Relaxed crystal structures

SrPdF5 (C2/c), relaxed in r2SCAN+rVV10:
{"group": "C2/c", "cell": {"a": 8.226, "b": 5.494, "c": 8.696, "beta": 111.07}, "sites": [["Sr", "4e", 0, 0.5193, 0.25], ["Pd", "4a", 0, 0, 0], ["F", "4e", 0, 0.029, 0.25], ["F", "8f", 0.1149, 0.3166, 1.0406], ["F", "8f", 0.2084, 0.1792, 0.6282]]}

BaMnF5 (P212121), relaxed in r2SCAN+rVV10:
{"group": "P2_12_12_1", "cell": {"a": 4.758, "b": 5.783, "c": 14.065}, "sites": [["Ba", "4a", 0.2351, 0.1268, 0.1617], ["Mn", "4a", 0.1515, 0.1121, 0.416], ["F", "4a", -0.0079, 0.8854, 0.4892], ["F", "4a", 0.0514, 0.8764, 0.0015], ["F", "4a", 0.1587, 0.6147, 0.1635], ["F", "4a", 0.2033, 0.1343, 0.8229], ["F", "4a", 0.2098, 0.648, 0.8402]]}

BaCrF5 (P212121), relaxed in r2SCAN+rVV10:
{"group": "P2_12_12_1", "cell": {"a": 4.833, "b": 5.672, "c": 13.864}, "sites": [["Ba", "4a", 0.2259, 0.1572, 0.1588], ["Cr", "4a", 0.1681, 0.1441, 0.4161], ["F", "4a", 0.0123, 0.8735, 0.0013], ["F", "4a", 0.0161, 0.8959, 0.4884], ["F", "4a", 0.1397, 0.6506, 0.167], ["F", "4a", 0.1836, 0.0813, 0.8301], ["F", "4a", 0.1965, 0.6051, 0.8378]]}

MgMnF5 (P-1), relaxed in r2SCAN+rVV10:
{"group": "P-1", "cell": {"a": 5.032, "b": 5.352, "c": 7.199, "alpha": 106.36, "beta": 97.08, "gamma": 109.49}, "sites": [["Mg", "2i", 0.465, 0.2557, 0.7769], ["Mn", "1a", 0, 0, 0], ["Mn", "1g", 0, 0.5, 0.5], ["F", "2i", 0.1279, 0.8996, 0.7301], ["F", "2i", 0.1882, 0.3935, 0.676], ["F", "2i", 0.2613, 0.8793, 0.1091], ["F", "2i", 0.3017, 0.3429, 0.0426], ["F", "2i", 0.3445, 0.6812, 0.4347]]}

MgMnF5 (C2/c), relaxed in r2SCAN+rVV10:
{"group": "C2/c", "cell": {"a": 7.418, "b": 7.281, "c": 6.991, "beta": 117.89}, "sites": [["Mn", "4a", 0, 0, 0], ["Mg", "4b", 0, 0.5, 0], ["F", "4e", 0, 0.0852, 0.25], ["F", "8f", 0.3138, -0.0278, 0.162], ["F", "8f", 0.0242, 0.2414, -0.0514]]}

BaFeF5 (P212121), relaxed in r2SCAN+rVV10:
{"group": "P2_12_12_1", "cell": {"a": 4.864, "b": 5.681, "c": 13.999}, "sites": [["Ba", "4a", 0.223, 0.1481, 0.1597], ["Fe", "4a", 0.1757, 0.1339, 0.4154], ["F", "4a", 0.0136, 0.8694, 0.0036], ["F", "4a", 0.0174, 0.8895, 0.489], ["F", "4a", 0.1376, 0.6415, 0.1687], ["F", "4a", 0.1799, 0.0956, 0.8287], ["F", "4a", 0.1908, 0.6126, 0.8376]]}
